Relaxed structures from a DFT study of interstitial H in amorphous InGaZnO4

They can include metastable forms and reference structures, such as a clean host or a free molecule. Learned potentials proposed many of the starting structures, and made any amorphous part.

A periodic cell (24 Ga, 1 H, 24 In, 96 O and 24 Zn atoms, charge +1), relaxed in r2SCAN:
169
Lattice="12.8387 0 0 0 12.8387 0 0 0 12.8387" pbc="T T T"
O 2.44 6.102 0.147
O 12.63 9.389 0.153
In 12.677 12.623 0.164
In 6.589 12.25 0.348
O 6.697 3.787 0.445
O 9.823 6.567 0.452
O 9.932 9.721 0.548
O 7.113 10.022 0.531
Zn 3.087 10.58 0.468
Zn 11.383 2.802 0.592
In 0.806 7.68 0.695
In 8.494 8.22 0.673
In 1.636 2.389 0.815
Ga 5.241 2.774 0.871
Zn 9.414 11.576 0.879
O 2.748 8.575 0.981
O 5.456 0.998 1.119
O 4.984 6.207 1.118
O 1.523 11.645 1.296
O 4.783 11.185 1.397
Zn 8.414 3.612 1.487
O 12.626 1.562 1.577
Ga 3.433 5.232 1.592
O 11.224 11.949 1.561
Zn 11.604 10.012 1.727
Zn 10.858 5.989 1.988
O 7.984 12.316 1.96
O 1.935 4.04 2.084
O 10.488 4.03 2.068
Zn 4.246 12.802 2.249
O 12.725 6.68 2.309
O 2.657 1.189 2.359
O 4.591 3.67 2.447
In 6.202 9.932 2.449
O 7.598 8.224 2.591
Zn 6.087 6.756 2.712
O 7.588 5.261 2.841
Ga 3.097 8.154 2.795
O 7.57 2.381 2.867
Ga 1.711 12.439 2.931
Zn 11.702 0.426 2.972
O 2.845 6.312 3.067
Ga 8.308 0.754 3.237
O 4.841 8.475 3.259
O 1.685 9.034 3.532
O 11.279 9.365 3.532
O 10.141 1.404 3.618
In 3.004 2.788 3.622
In 0.791 5.21 3.563
O 10.103 6.722 3.61
Ga 10.631 3.212 3.707
In 6.297 3.818 3.697
Zn 9.294 8.459 3.689
Zn 12.754 8.159 3.789
O 3.203 11.901 3.968
O 0.354 12.746 4.064
Ga 8.762 5.688 4.211
O 12.319 3.682 4.296
O 5.343 5.751 4.35
O 6.105 10.691 4.369
O 9.339 4 4.798
O 2.299 4.297 4.817
O 8.247 12.688 4.826
O 4.412 1.96 4.889
Ga 3.575 5.653 4.932
Zn 2.233 10.293 4.874
O 0.301 6.745 5.056
Zn 5.187 9.155 5.147
O 8.941 9.483 5.23
H 1.927 7.263 5.341
Zn 4.208 0.039 5.367
O 2.897 7.279 5.567
In 10.9 10.071 5.555
Zn 9.803 0.7 5.721
Ga 7.128 11.489 5.665
O 6.686 3.787 5.77
O 8.184 6.389 5.819
O 10.978 12.085 5.776
O 0.64 10.364 6.008
O 3.674 9.926 6.227
In 0.122 12.396 6.186
In 12.567 3.217 6.322
Ga 8.433 3.333 6.271
In 6.175 6.016 6.416
O 5.873 12.768 6.407
O 10.717 2.369 6.502
O 5.987 8.091 6.494
In 4.803 3.004 6.642
O 0.707 1.473 6.69
O 4.212 5.025 6.673
Zn 7.947 8.651 6.666
Ga 12.77 6.521 6.818
O 2.825 12.675 6.899
O 8.421 1.584 6.988
O 0.72 4.808 7.14
O 11.45 8.965 7.22
O 7.366 10.525 7.24
Zn 9.327 6.073 7.404
In 3.111 8.189 7.453
Ga 3.321 11.109 7.65
Ga 6.85 0.865 7.667
O 11.242 5.944 7.705
O 0.98 7.754 7.74
O 3.106 2.707 7.834
Ga 2.078 1.228 7.872
O 8.729 4.237 7.863
Ga 0.26 9.75 7.866
O 6.017 2.43 8.196
O 12.552 11.547 8.225
In 2.415 4.599 8.31
O 8.83 7.752 8.273
Zn 6.002 9.792 8.372
In 10.006 2.286 8.474
O 2.154 9.929 8.497
O 6.254 5.912 8.593
O 3.069 6.462 8.786
O 4.628 8.515 8.949
Zn 10.479 8.777 8.895
O 4.563 11.19 8.98
O 11.95 3.153 9.087
Ga 11.779 4.994 9.206
O 7.134 0.059 9.263
In 7.007 3.942 9.336
Ga 4.797 6.702 9.402
O 10.287 0.467 9.486
O 1.386 0.763 9.502
Ga 11.399 11.848 9.589
O 0.572 5.759 9.709
Ga 0.983 7.576 9.669
O 12.615 9.002 9.746
O 10.041 10.536 9.817
Zn 5.358 12.661 10.02
O 8.695 2.706 10.091
O 7.159 9.407 10.088
In 8.135 11.334 10.136
In 8.052 7.404 10.182
Zn 3.535 9.812 10.209
O 2.252 3.661 10.323
O 4.007 1.039 10.644
In 0.202 2.162 10.649
O 10.64 5.218 10.621
O 5.376 3.886 10.679
O 7.774 5.377 10.83
Ga 2.454 0.061 10.887
Ga 3.882 2.903 10.93
O 10.054 8.041 10.853
O 2.062 8.199 11.054
O 4.595 6.514 11.192
Zn 0.763 9.997 11.259
O 12.151 11.421 11.279
In 9.517 1.247 11.394
Zn 9.194 4.181 11.392
O 2.453 11.128 11.362
O 6.114 11.449 11.357
In 1.247 5.101 11.619
Zn 10.902 9.749 11.649
Ga 10.857 6.65 11.764
Ga 6.226 9.493 11.778
O 11.542 1.297 11.862
O 4.426 9.24 11.924
O 8.608 12.358 12.034
O 1.442 0.964 12.117
O 7.049 7.647 12.096
In 6.1 5.485 12.212
O 12.618 6.551 12.161
Ga 3.522 7.609 12.248
O 0.225 3.491 12.369
O 9.474 2.886 12.791
O 3.619 3.108 12.798

A periodic cell (24 Ga, 1 H, 24 In, 96 O and 24 Zn atoms, charge +1), relaxed in HSE06:
169
Lattice="12.8387 0 0 0 12.8387 0 0 0 12.8387" pbc="T T T"
O 2.45 6.1 0.121
O 12.632 9.373 0.162
In 12.678 12.631 0.172
O 6.69 3.785 0.44
In 6.585 12.249 0.373
O 9.845 6.608 0.458
O 7.099 10.033 0.547
Zn 3.072 10.583 0.475
Zn 11.39 2.811 0.591
O 9.921 9.74 0.553
In 0.806 7.669 0.693
In 8.498 8.237 0.677
In 1.639 2.39 0.811
Ga 5.243 2.767 0.871
Zn 9.419 11.601 0.877
O 2.739 8.562 0.968
O 5.457 0.993 1.126
O 4.994 6.178 1.104
O 1.516 11.664 1.308
O 4.773 11.181 1.403
Zn 8.41 3.596 1.474
O 12.635 1.569 1.573
Ga 3.432 5.237 1.578
O 11.234 11.953 1.558
Zn 11.596 10.016 1.732
Zn 10.854 5.987 1.994
O 7.994 12.345 1.951
O 1.948 4.042 2.068
O 10.495 4.022 2.075
O 12.739 6.669 2.308
Zn 4.239 12.8 2.254
O 2.651 1.203 2.362
O 4.605 3.657 2.447
In 6.18 9.914 2.444
O 7.597 8.222 2.576
Zn 6.09 6.74 2.702
Ga 3.095 8.149 2.783
O 7.573 2.381 2.869
O 7.597 5.252 2.856
Ga 1.705 12.462 2.939
Zn 11.706 0.432 2.967
O 2.849 6.311 3.051
Ga 8.311 0.758 3.244
O 4.835 8.467 3.245
O 1.699 9.026 3.54
O 11.293 9.353 3.545
O 10.144 1.405 3.624
In 3.022 2.797 3.607
In 0.798 5.202 3.553
O 10.096 6.703 3.618
Ga 10.634 3.209 3.712
In 6.304 3.818 3.686
Zn 9.283 8.435 3.692
Zn 12.771 8.145 3.799
O 3.193 11.921 3.971
O 0.349 12.754 4.072
Ga 8.769 5.662 4.225
O 12.321 3.683 4.296
O 5.34 5.736 4.336
O 6.11 10.675 4.353
O 9.347 3.977 4.813
O 2.301 4.299 4.786
O 8.242 12.685 4.823
O 4.383 1.967 4.903
Ga 3.578 5.648 4.921
Zn 2.238 10.297 4.876
O 0.311 6.716 5.059
Zn 5.188 9.146 5.146
O 8.951 9.444 5.237
H 1.931 7.245 5.34
Zn 4.184 0.059 5.393
In 10.879 10.067 5.548
O 2.893 7.262 5.573
Zn 9.804 0.693 5.723
O 6.678 3.771 5.749
Ga 7.102 11.498 5.652
O 8.184 6.343 5.83
O 10.973 12.069 5.774
O 0.667 10.396 6.032
O 3.675 9.912 6.236
In 0.1 12.397 6.19
In 12.586 3.187 6.3
Ga 8.411 3.336 6.278
In 6.169 5.996 6.398
O 5.88 12.786 6.398
O 10.754 2.342 6.526
O 5.996 8.052 6.457
In 4.8 3.002 6.64
O 4.212 5.006 6.644
O 0.727 1.454 6.685
Zn 7.924 8.644 6.669
Ga 12.796 6.478 6.82
O 2.856 12.675 6.942
O 8.432 1.589 6.986
O 0.72 4.764 7.155
O 11.444 9.021 7.229
O 7.327 10.511 7.206
Zn 9.331 6.072 7.419
In 3.096 8.178 7.451
Ga 6.859 0.868 7.662
O 11.256 5.939 7.703
O 0.969 7.74 7.736
Ga 3.315 11.088 7.657
O 3.11 2.705 7.835
Ga 2.083 1.226 7.882
O 8.731 4.227 7.864
Ga 0.252 9.775 7.87
O 6.033 2.439 8.174
O 12.547 11.569 8.241
In 2.422 4.587 8.313
O 8.822 7.749 8.295
Zn 5.998 9.816 8.399
In 10.01 2.296 8.472
O 2.147 9.911 8.494
O 6.22 5.861 8.557
O 3.08 6.443 8.757
O 4.628 8.5 8.918
Zn 10.46 8.813 8.889
O 4.547 11.176 8.996
O 11.927 3.163 9.136
O 7.12 0.032 9.244
Ga 11.78 5.002 9.213
In 7 3.946 9.329
Ga 4.801 6.694 9.377
O 10.306 0.499 9.503
O 1.383 0.793 9.516
Ga 11.39 11.861 9.6
O 0.566 5.771 9.714
Ga 0.969 7.587 9.658
O 12.618 9.017 9.742
O 10.021 10.567 9.826
Zn 5.35 12.649 10.03
O 8.691 2.713 10.082
O 7.163 9.43 10.104
In 8.077 7.436 10.214
Zn 3.52 9.796 10.208
In 8.126 11.357 10.178
O 2.28 3.69 10.322
O 3.997 1.037 10.643
O 10.632 5.259 10.614
In 0.178 2.154 10.662
O 5.391 3.866 10.687
O 7.755 5.403 10.814
Ga 2.443 0.069 10.894
Ga 3.885 2.901 10.933
O 10.067 8.062 10.862
O 2.073 8.197 11.025
O 4.62 6.527 11.172
Zn 0.752 10.003 11.261
O 12.141 11.429 11.293
In 9.522 1.275 11.394
Zn 9.191 4.202 11.357
O 2.441 11.136 11.364
O 6.128 11.464 11.38
In 1.252 5.1 11.606
Zn 10.897 9.768 11.659
Ga 10.871 6.672 11.77
Ga 6.226 9.5 11.789
O 11.537 1.298 11.881
O 4.43 9.233 11.914
O 8.61 12.397 12.036
O 1.432 0.967 12.124
O 7.071 7.67 12.102
In 6.091 5.467 12.193
O 12.63 6.546 12.162
Ga 3.518 7.606 12.219
O 0.245 3.491 12.356
O 9.483 2.917 12.769
O 3.625 3.089 12.798

A periodic cell (24 Ga, 1 H, 24 In, 96 O and 24 Zn atoms, charge -1), relaxed in r2SCAN:
169
Lattice="12.8387 0 0 0 12.8387 0 0 0 12.8387" pbc="T T T"
O 12.688 9.442 0.096
O 2.423 6.194 0.169
In 12.759 12.564 0.172
In 6.763 12.256 0.272
O 9.764 6.506 0.381
Zn 3.183 10.636 0.44
O 6.748 3.821 0.479
O 7.198 10.024 0.509
Zn 11.372 2.696 0.586
In 8.555 8.251 0.727
O 10.046 9.685 0.741
In 1.653 2.419 0.824
Ga 5.262 2.822 0.86
O 5.619 1.052 1.013
In 0.725 7.74 0.964
O 2.767 8.658 0.995
Zn 9.535 11.553 1.014
O 4.993 6.195 1.167
O 4.913 11.255 1.297
O 1.66 11.68 1.311
Zn 8.409 3.389 1.456
O 12.654 1.568 1.59
Ga 3.397 5.353 1.615
O 11.381 11.903 1.651
Zn 10.647 5.756 1.891
Zn 11.87 10.01 1.98
O 10.332 3.863 2.098
O 2.001 4.105 2.078
O 8.004 12.218 2.086
Zn 4.486 0.087 2.215
O 12.501 6.252 2.175
O 2.712 1.305 2.308
In 6.267 10.048 2.439
O 4.666 3.662 2.464
O 7.603 8.29 2.614
Zn 6.076 6.783 2.761
Ga 3.196 8.332 2.787
O 0.428 8.789 2.828
O 7.534 5.339 2.947
Ga 1.98 12.456 2.941
Zn 11.854 0.418 3.036
O 7.615 2.328 2.983
O 2.77 6.504 3.036
O 4.986 8.478 3.19
Ga 8.364 0.68 3.334
O 9.999 6.82 3.504
In 3.074 2.848 3.629
In 0.782 5.221 3.561
Zn 11.782 7.69 3.623
O 10.216 1.351 3.669
In 6.307 3.83 3.741
H 2.644 9.514 3.72
O 10.827 9.462 3.688
Ga 10.608 3.174 3.772
Zn 9.024 8.732 3.798
O 3.618 12.166 3.781
O 0.58 12.72 4.042
O 12.307 3.674 4.303
Ga 8.748 5.757 4.258
O 5.265 5.794 4.407
O 6.223 10.646 4.42
Zn 1.289 8.776 4.679
O 9.346 4.065 4.826
O 2.326 4.407 4.776
O 8.382 12.636 4.937
O 4.471 2.06 4.951
Ga 3.477 5.88 4.98
O 0.104 6.842 4.986
Zn 5.126 9.148 5.089
Zn 4.409 0.044 5.347
O 2.923 7.573 5.476
O 8.743 9.728 5.469
In 10.84 10.139 5.667
Ga 7.345 11.312 5.718
O 11.165 12.141 5.708
Zn 9.93 0.715 5.774
O 6.694 3.891 5.817
O 8.225 6.464 5.874
O 0.571 10.091 5.914
In 0.367 12.237 6.09
In 12.591 3.204 6.322
Ga 8.438 3.375 6.292
In 6.154 6.073 6.422
O 5.989 12.684 6.413
O 10.699 2.455 6.497
O 6.09 8.154 6.493
O 4.125 9.983 6.553
O 0.622 1.418 6.699
In 4.755 3.151 6.676
O 4.116 5.156 6.729
Ga 12.765 6.503 6.763
O 2.71 12.664 6.797
Zn 7.997 8.62 6.884
O 8.431 1.629 6.981
O 0.754 4.819 7.077
O 11.356 8.908 7.24
In 3.097 8.214 7.411
Zn 9.351 6.068 7.455
O 7.391 10.578 7.538
Ga 6.849 0.904 7.636
O 11.263 5.885 7.679
O 0.957 7.707 7.704
Ga 3.255 11.163 7.655
Ga 2.037 1.24 7.831
O 3.037 2.743 7.811
Ga 0.223 9.645 7.836
O 8.724 4.258 7.898
Zn 5.702 9.75 7.976
O 12.576 11.468 8.135
O 5.993 2.465 8.171
In 2.372 4.641 8.367
O 8.894 7.703 8.388
O 2.103 9.911 8.4
In 10.023 2.329 8.476
O 6.18 5.889 8.59
O 2.999 6.517 8.864
O 4.589 8.524 8.972
Zn 10.548 8.77 9.015
O 11.97 3.181 9.112
O 4.407 11.33 9.065
Ga 11.786 5.016 9.227
O 7.182 0.161 9.268
O 10.424 0.523 9.432
In 7 3.949 9.354
Ga 4.767 6.731 9.44
O 1.406 0.772 9.488
Ga 11.42 11.816 9.515
Ga 1.08 7.549 9.638
O 9.996 10.588 9.65
In 7.992 11.134 9.646
O 0.582 5.746 9.734
O 12.637 8.933 9.707
Zn 5.405 12.699 10.045
O 8.72 2.7 10.093
O 7.157 9.263 10.141
Zn 3.572 9.85 10.219
In 8.109 7.391 10.303
O 2.26 3.702 10.366
O 10.644 5.297 10.627
O 4.034 1.08 10.655
In 0.205 2.145 10.665
O 5.399 3.897 10.722
O 7.785 5.36 10.83
Ga 2.494 0.074 10.864
Ga 3.888 2.933 10.954
O 10.091 8.142 10.964
O 2.143 8.282 10.976
O 4.6 6.548 11.237
Zn 0.791 9.943 11.248
O 12.139 11.402 11.225
In 9.546 1.158 11.332
O 6.238 11.438 11.273
Zn 9.229 4.179 11.39
O 2.45 11.153 11.358
In 1.217 5.149 11.693
Ga 10.924 6.712 11.795
Ga 6.274 9.512 11.784
Zn 10.985 9.789 11.843
O 11.575 1.243 11.882
O 4.468 9.28 11.944
O 1.469 0.977 12.108
O 12.682 6.688 12.184
O 7.08 7.589 12.216
O 8.729 12.373 12.215
In 6.131 5.538 12.264
Ga 3.487 7.681 12.251
O 0.211 3.501 12.379
O 9.501 2.83 12.73
O 3.638 3.131 12.809

A periodic cell (24 Ga, 1 H, 24 In, 96 O and 24 Zn atoms, charge -1), relaxed in HSE06:
169
Lattice="12.8387 0 0 0 12.8387 0 0 0 12.8387" pbc="T T T"
O 2.425 6.203 0.14
O 12.699 9.432 0.106
In 12.759 12.573 0.179
In 6.778 12.261 0.281
O 9.783 6.55 0.395
Zn 3.175 10.643 0.436
O 6.754 3.827 0.48
O 7.191 10.029 0.508
Zn 11.391 2.712 0.585
In 8.551 8.27 0.728
In 1.669 2.416 0.825
O 10.036 9.699 0.764
Ga 5.28 2.814 0.867
O 5.633 1.043 1.009
In 0.724 7.738 0.972
O 2.765 8.653 0.973
Zn 9.541 11.573 1.038
O 5.001 6.144 1.169
O 4.913 11.249 1.293
O 1.656 11.699 1.315
Zn 8.425 3.363 1.429
O 12.669 1.58 1.589
Ga 3.374 5.386 1.593
O 11.399 11.907 1.655
Zn 10.639 5.769 1.906
Zn 11.881 10.016 2.002
O 10.334 3.868 2.105
O 2.029 4.112 2.062
O 7.996 12.209 2.112
Zn 4.484 0.081 2.205
O 12.507 6.249 2.182
O 2.703 1.318 2.321
In 6.265 10.047 2.43
O 4.714 3.596 2.496
O 7.614 8.309 2.605
Zn 6.075 6.784 2.757
Ga 3.201 8.338 2.762
O 0.44 8.778 2.834
Ga 1.978 12.469 2.947
Zn 11.871 0.433 3.031
O 7.644 2.328 2.978
O 7.549 5.365 2.974
O 2.764 6.52 3.015
O 4.988 8.479 3.162
Ga 8.368 0.675 3.344
O 10.008 6.816 3.534
In 3.097 2.858 3.625
In 0.777 5.209 3.551
O 10.224 1.351 3.681
In 6.348 3.845 3.72
Zn 11.799 7.68 3.651
H 2.673 9.531 3.699
O 10.851 9.454 3.715
Ga 10.597 3.175 3.774
Zn 9.04 8.727 3.794
O 3.613 12.173 3.774
O 0.578 12.707 4.052
O 12.303 3.666 4.298
Ga 8.76 5.756 4.287
O 5.258 5.797 4.398
O 6.228 10.626 4.408
O 2.32 4.416 4.744
Zn 1.309 8.795 4.683
O 9.347 4.058 4.845
O 8.387 12.632 4.944
O 4.388 2.043 5.009
Ga 3.473 5.882 4.965
O 0.101 6.795 4.995
Zn 5.118 9.142 5.074
Zn 4.37 0.052 5.367
O 2.914 7.569 5.473
O 8.741 9.716 5.466
In 10.808 10.149 5.676
Ga 7.327 11.315 5.703
O 11.164 12.129 5.747
Zn 9.938 0.718 5.777
O 6.679 3.878 5.79
O 8.214 6.444 5.898
O 0.61 10.105 5.934
In 0.359 12.232 6.097
In 12.604 3.175 6.294
Ga 8.411 3.381 6.3
In 6.135 6.062 6.406
O 5.996 12.689 6.389
O 10.726 2.441 6.525
O 6.08 8.133 6.472
O 4.102 9.964 6.546
O 0.646 1.408 6.688
In 4.739 3.159 6.681
O 4.107 5.149 6.699
Ga 12.775 6.465 6.768
O 2.716 12.654 6.832
Zn 7.984 8.597 6.87
O 8.437 1.638 6.974
O 0.738 4.776 7.102
O 11.355 8.944 7.237
In 3.081 8.193 7.408
Zn 9.347 6.064 7.484
O 7.362 10.553 7.509
Ga 6.848 0.909 7.611
O 11.266 5.89 7.693
O 0.947 7.69 7.7
Ga 3.243 11.137 7.659
Ga 2.041 1.241 7.84
O 3.037 2.746 7.833
Ga 0.219 9.655 7.833
O 8.715 4.25 7.901
Zn 5.669 9.724 7.935
O 6.005 2.476 8.142
O 12.59 11.477 8.158
In 2.357 4.625 8.384
O 8.885 7.705 8.406
O 2.101 9.883 8.403
In 10.021 2.333 8.478
O 6.141 5.842 8.557
O 2.997 6.492 8.845
O 4.578 8.493 8.947
Zn 10.539 8.795 9.01
O 4.407 11.304 9.056
O 7.163 0.136 9.228
O 11.942 3.189 9.171
Ga 11.784 5.022 9.238
In 6.988 3.949 9.349
Ga 4.76 6.709 9.425
O 10.452 0.553 9.456
O 1.401 0.802 9.5
Ga 11.405 11.819 9.515
Ga 1.067 7.555 9.624
O 9.96 10.623 9.582
In 7.959 11.111 9.572
O 0.575 5.755 9.746
O 12.633 8.936 9.699
Zn 5.397 12.68 10.043
O 8.713 2.697 10.085
O 7.16 9.265 10.15
Zn 3.564 9.84 10.204
In 8.129 7.414 10.332
O 2.286 3.73 10.38
O 4.026 1.077 10.647
O 10.637 5.339 10.624
In 0.184 2.135 10.68
O 5.413 3.882 10.731
O 7.771 5.38 10.807
Ga 2.484 0.085 10.868
Ga 3.896 2.929 10.964
O 10.103 8.169 10.976
O 2.141 8.281 10.951
O 4.615 6.554 11.227
Zn 0.782 9.948 11.24
O 12.109 11.395 11.234
In 9.56 1.177 11.338
O 2.439 11.162 11.35
O 6.265 11.454 11.279
Zn 9.226 4.196 11.351
In 1.213 5.151 11.689
Ga 10.93 6.734 11.805
Ga 6.273 9.539 11.78
O 11.58 1.237 11.903
O 4.471 9.281 11.922
Zn 10.997 9.789 11.887
O 1.463 0.977 12.115
O 12.683 6.68 12.203
O 7.096 7.588 12.224
Ga 3.479 7.689 12.214
In 6.134 5.534 12.254
O 8.734 12.454 12.284
O 0.236 3.497 12.374
O 9.532 2.864 12.705
O 3.656 3.103 12.816

A periodic cell (24 Ga, 24 In, 96 O and 24 Zn atoms), relaxed in r2SCAN:
168
Lattice="12.8387 0 0 0 12.8387 0 0 0 12.8387" pbc="T T T"
O 2.435 6.169 0.191
O 12.65 9.438 0.201
In 12.751 12.601 0.17
In 6.666 12.283 0.29
O 9.762 6.576 0.405
Zn 3.157 10.643 0.419
O 6.736 3.827 0.452
O 7.139 10.047 0.512
Zn 11.367 2.728 0.581
O 9.951 9.742 0.563
In 8.487 8.269 0.681
In 1.635 2.416 0.832
Ga 5.256 2.839 0.854
O 2.811 8.644 0.908
Zn 9.473 11.619 0.858
In 0.788 7.778 0.972
O 5.558 1.071 1.051
O 5.011 6.21 1.142
O 4.856 11.279 1.298
O 1.625 11.686 1.292
Zn 8.397 3.495 1.488
O 12.631 1.569 1.581
Ga 3.445 5.26 1.582
O 11.283 11.963 1.573
Zn 11.621 10.031 1.775
Zn 10.691 5.821 1.881
O 8.046 12.378 1.932
O 10.386 3.93 2.085
O 1.949 4.082 2.086
Zn 4.422 0.097 2.245
O 2.68 1.294 2.327
O 12.533 6.452 2.282
O 4.62 3.695 2.449
In 6.145 9.996 2.407
O 7.529 8.259 2.58
Zn 6.059 6.772 2.738
Ga 3.07 8.203 2.729
O 7.557 5.288 2.893
Ga 1.931 12.429 2.939
Zn 11.816 0.409 3.012
O 7.594 2.377 2.963
O 2.856 6.351 3.05
O 1.341 8.735 3.069
O 4.783 8.56 3.223
Ga 8.368 0.743 3.275
O 9.991 6.81 3.513
O 11.066 9.384 3.525
O 10.211 1.381 3.647
In 3.026 2.852 3.637
In 0.827 5.238 3.569
Ga 10.636 3.193 3.749
In 6.275 3.836 3.74
Zn 11.807 7.64 3.722
Zn 9.051 8.61 3.742
O 3.558 12.125 3.798
O 0.53 12.713 4.031
Ga 8.736 5.708 4.235
O 12.319 3.722 4.301
O 5.313 5.82 4.385
O 6.246 10.619 4.37
O 9.364 4.044 4.818
O 2.322 4.4 4.827
O 4.453 2.088 4.933
O 8.347 12.652 4.852
Ga 3.513 5.872 4.957
Zn 1.287 8.635 4.979
O 0.095 6.835 5.061
Zn 5.122 9.167 5.108
Zn 4.297 0.095 5.356
O 8.932 9.572 5.351
O 2.963 7.589 5.467
In 10.936 10.088 5.593
Zn 9.904 0.686 5.742
Ga 7.209 11.454 5.68
O 11.143 12.108 5.672
O 6.692 3.881 5.806
O 8.221 6.427 5.838
O 0.552 10.116 5.954
In 0.334 12.273 6.091
In 12.582 3.221 6.32
Ga 8.434 3.362 6.276
In 6.177 6.091 6.419
O 5.928 12.773 6.379
O 10.71 2.417 6.487
O 6.086 8.16 6.478
O 4.105 10.001 6.54
O 0.64 1.443 6.679
In 4.761 3.16 6.675
O 4.15 5.179 6.707
Ga 12.722 6.524 6.85
Zn 7.989 8.709 6.8
O 2.708 12.685 6.807
O 8.431 1.61 6.962
O 0.712 4.837 7.124
O 11.4 8.893 7.237
Zn 9.316 6.08 7.438
In 3.166 8.23 7.425
O 7.402 10.616 7.361
Ga 6.846 0.913 7.638
Ga 3.262 11.176 7.648
O 0.99 7.73 7.703
Ga 2.035 1.266 7.835
O 3.039 2.769 7.812
O 11.223 5.929 7.76
O 8.729 4.249 7.878
Ga 0.232 9.679 7.881
Zn 5.785 9.84 8.064
O 12.578 11.502 8.145
O 5.997 2.475 8.172
O 8.846 7.741 8.325
In 2.363 4.66 8.37
O 2.125 9.922 8.426
In 10.021 2.317 8.46
O 6.213 5.912 8.595
O 3.019 6.533 8.848
O 4.647 8.542 8.977
Zn 10.506 8.761 8.95
O 4.444 11.329 9.036
O 11.964 3.178 9.104
O 7.158 0.15 9.257
In 7.009 3.96 9.345
Ga 11.776 5.009 9.264
O 10.368 0.492 9.43
Ga 4.786 6.738 9.428
O 1.397 0.788 9.485
Ga 11.452 11.848 9.538
Ga 1.085 7.571 9.632
O 12.641 8.957 9.729
O 0.57 5.777 9.756
O 10.064 10.568 9.767
In 8.103 11.305 9.977
Zn 5.378 12.732 10.02
O 8.725 2.72 10.085
O 7.208 9.393 10.122
In 8.069 7.432 10.234
Zn 3.559 9.872 10.197
O 2.238 3.715 10.367
O 4.016 1.105 10.661
In 0.223 2.186 10.664
O 5.396 3.907 10.704
O 10.695 5.238 10.716
O 7.795 5.386 10.82
Ga 2.482 0.089 10.866
O 10.084 8.085 10.885
Ga 3.875 2.961 10.954
O 2.112 8.28 11
O 4.58 6.524 11.216
O 12.186 11.411 11.247
In 9.549 1.213 11.339
Zn 0.783 9.943 11.287
O 6.15 11.488 11.308
Zn 9.208 4.188 11.409
O 2.443 11.164 11.351
In 1.202 5.172 11.711
Ga 6.25 9.543 11.747
Zn 10.901 9.819 11.663
Ga 10.917 6.719 11.803
O 11.571 1.268 11.857
O 4.463 9.281 11.886
O 8.657 12.322 11.978
O 1.466 1 12.106
O 7.046 7.634 12.134
In 6.128 5.539 12.232
Ga 3.501 7.669 12.222
O 12.662 6.685 12.269
O 0.205 3.515 12.391
O 9.474 2.836 12.765
O 3.628 3.188 12.816
